Relaxed structures: amorphous Ge30As29Se41

A learned potential made each cell by melting and quenching, and DFT then relaxed it at 0 K.

A cell of the glass, with its volume free (As28Ge29Se40), relaxed in r2SCAN+rVV10:
97
Lattice="13.9272 0 0 0 13.9272 0 0 0 13.9272" pbc="T T T"
As 13.674 10.758 0.065
As 5.635 11.078 0.099
As 6.381 4.18 0.442
Ge 12.46 5.685 0.452
As 12.263 8.721 0.648
As 2.332 9.001 0.635
Ge 3.324 6.703 0.687
Ge 10.204 11.849 0.844
Se 0.07 2.058 0.853
Se 12.444 12.605 0.886
Se 10.019 9.49 1.024
Ge 8.921 1.903 1.341
As 1.841 4.792 1.348
Se 3.933 0.777 1.474
As 7.27 0.174 1.847
Se 11.073 4.373 1.994
Se 7.732 3.752 2.317
Se 0.26 6.416 2.385
Se 5.078 6.406 2.363
Se 5.874 10.582 2.464
As 10.76 0.868 2.616
Ge 3.528 10.03 2.562
As 9.149 12.845 2.839
Se 2.331 12.028 3.177
Ge 12.612 5.01 3.646
Ge 7.781 7.848 4.193
Se 11.925 8.596 4.191
Se 2.632 8.721 4.354
Ge 4.121 6.859 4.5
As 13.64 3.011 4.586
As 9.799 1.746 4.687
Se 5.784 13.588 4.73
Se 11.725 12.106 5.044
Ge 3.581 12.662 5.095
Se 9.034 6.029 5.244
Ge 11.328 6.493 5.174
Se 4.91 3.28 5.273
Se 8.508 10.073 5.685
Ge 3.283 4.876 5.847
Se 6.013 7.321 5.844
Ge 10.921 9.998 5.785
Se 2.144 0.428 5.962
As 11.572 2.945 6.033
Ge 10.404 13.792 6.154
As 1.002 4.074 6.444
As 0.391 6.491 6.438
Se 3.986 10.944 6.713
As 6.123 0.342 6.989
Se 8.118 3.258 7.084
As 12.235 0.938 7.376
As 12.139 5.82 7.375
Ge 5.68 2.869 7.585
Ge 8.379 13.341 7.582
Ge 8.327 10.916 7.941
As 11.877 9.546 7.992
Se 3.677 5.559 8.159
Ge 4.595 12.688 8.216
Ge 2.378 13.806 8.263
Ge 1.568 6.637 8.561
As 8.794 6.901 8.644
Se 1.66 8.979 8.882
Ge 8.724 4.412 9.041
As 11.212 7.405 9.043
Se 10.475 11.126 9.059
Se 0.688 12.33 9.102
Ge 10.984 1.43 9.419
Se 1.787 1.826 9.491
Se 5.285 8.282 9.487
Se 8.819 0.388 9.705
Ge 6.848 10.042 9.717
Se 10.817 3.74 9.987
Se 0.415 5.527 10.336
Se 5.527 11.978 10.279
Se 6.959 3.893 10.59
Ge 0.501 0.19 10.672
As 7.899 7.101 10.988
Ge 1.226 9.174 11.204
Se 12.236 0.704 11.363
As 8.427 9.484 11.539
As 13.107 10.506 11.586
Ge 4.824 8.432 11.863
As 12.067 8.258 12.139
Se 6.077 0.603 12.163
As 0.356 7.073 12.163
Se 4.124 6.213 12.416
As 3.118 10.093 12.476
Ge 8.145 4.108 12.646
Se 9.457 6.1 12.585
Se 1.685 13.259 12.554
Se 3.225 3.025 12.692
Se 9.296 12.613 12.708
Se 9.748 2.428 13.103
As 6.773 9.012 13.304
As 0.339 4.048 13.466
Ge 7.162 13.016 13.641
Ge 5.157 2.077 13.796
Ge 2.128 1.269 13.894

A cell of the glass, with its volume free (As30Ge31Se42), relaxed in r2SCAN+rVV10:
103
Lattice="14.1209 0 0 0 14.1209 0 0 0 14.1209" pbc="T T T"
Se 0.563 9.778 0.066
Ge 11.24 0.801 0.225
As 0.487 13.758 0.18
As 13.978 3.395 0.532
Se 8.303 5.985 0.546
Ge 2.602 0.854 0.6
Se 9.615 2.546 0.572
Se 6.293 0.508 0.745
As 9.472 9.458 1.052
Ge 10.136 12.967 1.146
Se 2.12 3.105 1.239
Se 12.202 7.308 1.223
As 11.484 10.946 1.169
Se 4.913 7.814 1.252
As 7.528 10.982 1.366
As 13.306 1.228 1.496
Se 3.418 11.474 1.858
Ge 8.051 1.4 2.041
Ge 10.157 6.325 2.025
Ge 1.351 10.376 2.245
Ge 4.503 0.557 2.372
Se 9.537 8.364 3.3
As 14.087 12.077 3.33
As 9.044 13.648 3.268
Se 7.311 3.122 3.475
Ge 12.125 8.334 3.476
As 10.277 4.404 3.632
As 11.96 10.834 3.571
Se 1.772 8.566 3.726
As 4.213 4.932 3.774
Ge 5.009 2.524 3.864
Se 10.953 0.846 4.009
Ge 4.396 11.087 3.977
Se 6.081 9.37 4.081
Se 12.556 4.669 4.205
Se 1.856 4.974 4.24
Se 5.347 13.247 4.177
Se 1.864 1.146 4.408
Ge 12.987 6.807 5.337
Se 9.043 5.416 5.41
Ge 2.568 10.16 5.363
As 0.686 11.72 5.709
Ge 1.946 3.175 5.755
Se 4.973 5.393 5.987
Se 5.154 1.774 6.181
As 2.186 13.725 6.246
Ge 10.554 0.421 6.332
Se 9.475 10.445 6.301
Se 8.223 0.042 6.419
Ge 10.749 6.687 6.495
Ge 5.846 9.357 6.47
Se 12.118 12.845 6.853
Se 14.097 2.965 7.016
As 3.536 8.643 7.063
As 3.993 3.567 7.186
Se 5.949 11.587 7.381
Se 7.054 7.66 7.556
Ge 9.326 8.424 7.621
Ge 8.305 12.089 7.575
Ge 0.655 0.847 7.858
Se 11.198 1.853 8.131
Se 13.537 8.65 8.141
Se 11.402 5.421 8.478
As 8.648 3.241 8.644
Se 1.726 11.707 8.843
As 12.656 14.118 8.882
Ge 11.095 10.88 9.125
Ge 3.496 10.039 9.151
As 6.868 4.913 9.292
Se 2.43 1.552 9.462
As 7.087 1.389 9.59
Se 1.563 5.102 9.555
Ge 11.975 7.431 9.571
Se 9.282 12.553 9.665
Ge 0.101 10.194 9.834
As 5.01 13.423 9.808
As 9.948 8.698 9.967
As 5.476 3.145 10.436
Se 7.254 10.099 10.633
Ge 5.137 11.191 10.736
As 9.815 3.272 10.848
As 1.903 8.888 10.771
As 2.911 13.792 11.013
Ge 1.037 6.614 11.218
Se 12.648 11.249 11.154
Ge 2.369 3.488 11.352
As 8.097 4.967 11.412
Se 5.054 6.902 11.481
Se 12.873 7.001 11.735
Ge 14.011 0.411 11.904
As 8.216 1.558 11.851
Se 11.535 0.286 12.081
Se 14.04 2.919 12.25
Ge 6.873 8.349 12.187
As 8.97 7.052 12.562
Se 3.992 0.984 12.748
As 6.649 3.357 12.658
Ge 2.617 9.538 12.994
As 4.361 11.232 13.072
Se 1.877 5.856 13.36
Ge 3.691 7.401 13.395
Se 8.554 12.135 13.612
Ge 5.976 9.582 14.104

A cell of the glass, with its volume free (As28Ge29Se40), relaxed in r2SCAN+rVV10:
97
Lattice="13.9171 0 0 0 13.9171 0 0 0 13.9171" pbc="T T T"
As 1.322 1.1 0.006
Se 3.643 0.493 0.313
Se 13.529 4.947 0.413
Ge 0.552 12.68 0.425
As 9.88 6.207 0.452
Se 7.616 8.841 0.547
Se 6.485 4.445 0.615
Ge 8.23 2.796 0.773
Ge 12.138 13.334 1.001
As 12.41 8.947 1.086
As 6.454 12.287 1.394
As 10.373 11.804 1.615
As 0.826 8.671 1.765
Se 3.186 5.49 1.934
Se 4.104 9.15 2.134
Ge 4.894 3.888 2.305
Ge 6.396 9.903 2.313
Ge 3.884 1.624 2.422
Se 1.75 12.233 2.489
Ge 8.524 13.234 2.512
Se 12.553 0.965 2.734
As 12.899 4.873 2.708
As 10.611 5.958 2.794
As 8.9 1.777 2.919
As 11.089 8.363 3.156
Ge 0.396 6.789 3.308
Ge 0.644 0.161 3.672
Se 1.922 2.168 3.669
As 0.293 10.183 3.711
Se 5.221 0.259 3.8
As 2.597 6.001 4.22
Se 7.506 8.991 4.203
Ge 6.838 1.99 4.288
Ge 3.599 8.284 4.278
Se 5.911 4.176 4.395
Se 12.849 8.084 4.798
Se 8.356 12.431 4.781
As 3.598 11.54 5.221
As 1.982 9.68 5.478
Ge 5.627 8.657 5.618
Se 9.533 4.856 5.763
Se 0.145 13.045 5.754
Se 10.947 1.467 5.889
Ge 9.039 0.2 6.364
As 9.486 7.137 6.484
Se 7.267 1.784 6.596
Se 5.92 6.671 6.804
Se 5.091 10.615 6.894
Se 3.485 0.979 6.98
Ge 2.301 12.702 7.068
Se 10.101 11.025 7.327
Se 12.95 5.381 7.397
Ge 12.337 0.236 7.471
Ge 8.352 4.337 7.868
Se 0.011 1.989 8.083
Ge 11.319 6.948 8.172
As 7.789 7.047 8.28
Se 12.77 8.861 8.281
As 8.868 12.754 8.439
As 1.842 6.829 8.797
Ge 12.476 3.653 8.936
Se 3.668 5.256 8.989
Se 0.042 12.024 9.117
Ge 3.864 0.824 9.264
Ge 11.07 10.155 9.295
Se 10.188 3.396 9.415
Se 2.684 8.931 9.589
As 10.702 13.861 9.784
Se 3.615 12.353 9.905
Se 6.196 0.719 9.952
As 2.549 2.52 10.519
Se 9.493 8.857 10.537
As 10.63 6.715 10.575
Se 7.08 4.468 10.75
As 12.049 11.95 10.651
Ge 0.495 6.362 10.853
Ge 1.437 12.618 10.933
Se 13.529 4.162 11.093
Ge 4.815 5.223 11.109
Se 6.715 11.023 11.305
As 0.856 1.015 11.522
As 12.618 7.886 11.497
Ge 6.27 2.424 11.679
Ge 3.373 8.346 11.772
Ge 5.237 12.888 11.845
Se 5.514 7.354 11.926
Ge 9.649 13.841 12.193
As 4.006 3.226 12.415
Se 1.998 6.649 12.716
As 1.034 10.89 12.664
Se 3.392 10.452 12.997
As 7.544 0.962 13.216
As 9.928 11.535 13.157
Se 11.506 1.018 13.266
Ge 7.607 11.021 13.512
Ge 12.192 6.842 13.702
Se 10.179 3.877 13.826

A cell of the glass, with its volume free (As30Ge31Se42), relaxed in r2SCAN+rVV10:
103
Lattice="14.0782 0 0 0 14.0782 0 0 0 14.0782" pbc="T T T"
As 12.19 0.275 0.08
Ge 11.974 6.083 0.129
Se 9.982 7.404 0.091
Ge 5.189 12.497 0.156
Se 2.205 4.083 0.692
As 0.961 11.165 0.653
Se 8.463 13.822 0.724
As 1.603 13.547 0.911
Ge 11.2 2.399 0.994
Se 5.794 1.983 1.319
Ge 4.601 6.834 1.286
Ge 5.538 9.116 1.382
Se 6.569 5.576 1.823
As 12.899 11.072 1.895
Se 13.228 6.577 2.083
Ge 8.024 9.493 2.175
Ge 12.644 13.473 2.252
Ge 5.079 12.114 2.638
Ge 5.257 3.79 2.738
Se 9.658 5.178 2.857
Se 3.963 10.077 2.909
As 12.726 2.907 2.99
As 2.839 4.396 2.973
Se 3.135 6.752 3.14
Ge 6.958 1.163 3.335
Se 7.452 11.78 3.327
Se 10.519 13.901 3.409
Ge 11.906 5.193 3.564
Se 2.665 1.422 3.724
Ge 0.632 0.064 3.824
As 4.617 0.038 4.064
Se 11 9.021 4.149
Se 7.22 8.276 4.239
Ge 13.807 10.963 4.177
Se 1.763 12.132 4.374
Ge 7.97 5.677 4.61
Ge 11.561 1.578 4.7
Se 6.252 3.091 4.79
Se 0.571 8.844 4.863
As 0.774 5.293 5.326
Ge 9.168 8.579 5.594
As 12.13 12.093 5.647
Ge 12.574 8.165 5.761
Ge 7.249 11.641 5.82
As 13.22 0.218 5.945
As 12.428 5.721 5.95
Se 10.151 2.684 6.258
Se 5.051 11.058 6.404
Ge 4.28 13.287 6.384
Se 7.883 13.857 6.445
Se 9.552 6.515 6.599
As 0.585 3.273 6.706
Se 3.934 4.84 6.903
As 2.952 2.669 7.009
Se 8.862 10.437 7.049
Ge 2.077 6.356 7.139
Se 3.631 8.196 7.193
As 5.953 0.708 7.478
Ge 13.137 11.294 7.715
As 2.152 13.553 7.665
Se 12.296 9.08 7.989
Se 1.424 11.345 8.305
As 13.009 0.573 8.483
Ge 11.088 2.217 8.48
As 6.548 4.261 8.529
As 6.795 6.734 8.569
Ge 0.129 4.168 8.997
Se 0.766 6.481 9.075
Se 11.783 12.696 9.158
Se 11.852 4.277 9.401
As 4.53 7.59 9.401
As 3.069 2.452 9.535
Se 5.797 13.541 9.533
Se 5.42 9.852 9.642
Ge 3.477 14.072 9.728
As 9.142 1.327 9.766
As 4.799 4.131 10.299
Ge 7.97 3.41 10.361
Se 9.677 8.618 10.445
As 1.038 2.769 10.694
Ge 8.083 6.889 10.701
Se 1.148 9.59 11.351
As 0.382 13.341 11.44
Se 9.213 5.001 11.582
As 2.759 12.666 11.585
Se 6.137 2.772 11.791
Ge 6.223 9.691 11.848
Se 10.164 0.773 11.858
Se 2.489 6.525 12.044
Se 12.966 7.073 12.248
Se 8.091 11.104 12.228
Ge 11.086 8.69 12.43
As 11.493 11.031 12.391
Se 6.582 7.467 12.526
Ge 13.883 11.194 12.509
As 7.14 13.244 12.897
Ge 1.099 8.106 13.309
As 0.356 0.815 13.367
Se 12.165 3.883 13.418
As 3.482 0.011 13.501
As 3.857 5.315 13.522
Se 4.474 10.255 13.473
Ge 8.884 2.005 13.751

A cell of the glass, with its volume free (As28Ge29Se40), relaxed in r2SCAN+rVV10:
97
Lattice="13.8702 0 0 0 13.8702 0 0 0 13.8702" pbc="T T T"
Ge 11.107 1.548 0.296
Se 4.397 11.327 0.526
Ge 1.042 2.565 0.623
Se 6.499 3.739 0.63
Ge 11.049 7.821 0.626
Se 5.236 7.51 0.732
Ge 3.471 9.131 0.754
As 4.199 4.315 1.096
Ge 11.799 5.219 1.316
As 0.249 8.183 1.275
As 1.625 6.113 1.507
Ge 8.184 9.479 1.523
Se 8.804 7.084 1.574
Se 10.482 10.567 1.57
Se 1.89 0.868 2.051
As 0.124 4.265 2.166
Se 12.2 1.312 2.397
Ge 3.572 2.405 2.673
As 1.991 9.25 2.721
Se 8.759 1.363 2.759
Ge 6.875 2.777 2.766
Se 5.384 0.961 3.02
As 12.593 7.709 3.109
Ge 11.912 10.045 3.397
Se 13.432 11.87 3.426
Se 10.611 4.836 3.468
Ge 10.603 2.523 3.718
As 2.448 7.01 3.701
As 7.386 9.609 4.021
As 7.156 12.109 3.968
Se 6.77 4.538 4.345
As 4.937 9.302 4.32
As 4.675 11.811 4.285
Se 2.879 3.505 4.712
As 0.241 6.72 4.789
Se 10.304 9.787 5.114
Ge 0.278 11.913 5.71
As 13.315 2.732 5.775
Ge 5.007 3.751 5.761
As 10.592 13.436 5.84
Se 1.671 13.806 5.855
As 10.945 2.055 6.093
Se 1.688 10.136 6.418
As 7.434 12.078 6.421
Se 8.038 6.767 6.529
As 7.792 9.223 6.509
Se 5.525 1.61 6.645
Ge 0.007 8.417 6.585
As 5.248 9.312 6.787
As 4.987 11.856 6.802
Ge 11.826 9.828 6.949
Se 11.575 5.983 6.984
As 7.806 2.208 7.228
Ge 13.769 0.774 7.321
Se 4.629 5.43 7.395
As 12.304 12.279 7.353
Ge 13.086 4.252 7.626
As 8.732 13.74 7.622
Se 1.43 5.019 7.883
Ge 0.788 7.192 8.606
Se 10.507 9.201 8.823
As 7.756 7.019 8.903
Ge 11.229 6.96 9.136
Ge 6.255 5.069 9.173
Se 2.87 8.135 9.196
Ge 6.823 2.58 9.511
Se 5.991 13.455 9.455
Se 1.378 0.693 9.654
Se 12.224 3.296 9.69
Ge 4.482 1.588 9.908
Se 9.427 5.578 9.901
Se 13.788 10.515 10.236
Se 11.57 13.703 10.441
Se 13.186 6.991 10.495
Se 3.472 11.684 10.572
Ge 13.777 12.851 10.71
Ge 0.306 2.553 10.825
Ge 2.146 9.773 10.818
Se 8.77 11.373 10.903
Se 8.687 2.23 11.03
Se 2.029 4.163 11.239
Se 6.213 9.166 11.327
Se 5.209 5.382 11.38
Ge 6.997 12.864 11.502
As 10.703 12.126 12.062
Ge 4.717 7.56 12.22
Ge 5.228 11.214 12.161
Se 10.062 8.194 12.276
Se 4.425 1.281 12.417
As 2.359 8.15 12.63
As 7.685 0.971 12.818
Ge 8.509 6.515 12.92
As 13.366 1.428 12.959
Se 0.491 13.152 13.008
Ge 3.036 3.044 13.128
Se 10.658 3.785 13.549
As 9.558 13.542 13.766

A cell of the glass, with its volume free (As30Ge31Se42), relaxed in r2SCAN+rVV10:
103
Lattice="14.1344 0 0 0 14.1344 0 0 0 14.1344" pbc="T T T"
Ge 11.405 5.303 0.041
As 0.708 9.295 0.358
Se 7.039 9.275 0.5
As 0.092 11.681 0.467
Ge 3.572 1.136 0.623
Ge 7.13 2.112 0.839
Ge 4.506 4.444 1.323
Se 9.401 5.242 1.333
Se 13.293 6.003 1.335
Ge 12.775 8.358 1.276
Se 12.199 0.301 1.44
Se 9.236 1.352 1.544
Se 5.187 6.659 1.549
Ge 13.629 2.392 1.698
Se 2.945 12.907 1.73
Ge 5.442 12.473 1.964
Se 2.288 4.111 2.092
Se 8.574 12.076 2.525
Se 5.981 3.093 2.633
Ge 9.973 3.36 2.732
Ge 7.484 10.039 2.754
As 13.631 13.405 3.01
As 2.163 7.727 3.329
Se 12.686 9.49 3.316
Se 0.858 1.115 3.436
As 12.257 3.606 3.508
Ge 10.408 10.608 3.82
Se 5.371 0.005 3.903
Ge 6.218 6.413 3.898
Se 8.955 8.606 3.882
Se 5.369 10.411 3.868
Ge 2.568 5.421 4.104
Ge 4.431 8.155 4.333
Se 11.349 0.017 4.57
Se 8.604 3.63 4.665
Se 4.656 4.881 5.079
As 12.31 2.11 5.437
As 1.285 8.663 5.456
Se 0.927 4.551 5.614
Se 2.021 12.098 5.576
Ge 4.097 13.307 5.624
Se 11.965 6.876 5.822
Se 8.257 13.596 6.012
Ge 10.332 3.327 6.281
Ge 0.157 6.651 6.444
Se 3.441 8.522 6.516
As 10.563 10.663 6.585
Ge 10.539 13.119 6.584
As 0.743 13.781 6.774
Se 3.916 1.07 7.026
Se 5.212 11.586 7.172
Se 8.847 6.446 7.332
As 11.036 5.436 7.501
As 6.92 2.91 7.57
As 12.707 10.195 7.759
Ge 7.428 12.424 7.867
As 9.186 2.015 8.062
As 8.706 10.355 8.283
Ge 13.421 12.487 8.351
Se 11.537 14 8.548
As 2.345 0.177 8.591
Ge 7.934 4.804 8.783
Se 0.185 6.818 8.874
Se 3.146 4.297 8.958
Ge 3.616 12.157 8.989
Ge 4.117 6.62 9.23
Se 2.477 10.086 9.285
As 5.875 2.074 9.647
Se 13.644 2.915 9.659
Ge 6.967 14.006 9.73
Ge 1.04 4.76 9.817
As 11.634 9.533 9.87
As 9.664 3.568 9.991
As 9.903 11.289 10.211
Se 6.26 5.552 10.326
As 0.379 12.506 10.547
Se 6.584 9.216 10.734
Se 5.003 12.905 10.865
Ge 7.771 2.512 11.182
Se 9.361 6.545 11.285
Ge 13.23 10.594 11.421
Se 8.542 0.202 11.471
Ge 2.568 9.193 11.548
Se 3.547 7.053 11.642
As 8.724 9.775 11.829
As 12.876 13.881 11.779
Ge 13.792 3.022 12.079
Se 1.023 4.963 12.217
As 0.295 8.618 12.178
Ge 5.686 10.908 12.161
As 2.577 0.402 12.445
Ge 7.186 6.537 12.51
As 11.363 7.039 12.454
Se 4.625 3.753 13.139
Se 11.634 3.121 13.229
As 7.067 3.832 13.187
As 12.208 11.938 13.208
As 0.333 0.963 13.266
As 3.671 10.311 13.4
As 7.682 11.34 13.536
Ge 2.305 12.372 13.601
Se 5.875 0.27 14.094
Se 10.778 8.734 14.105
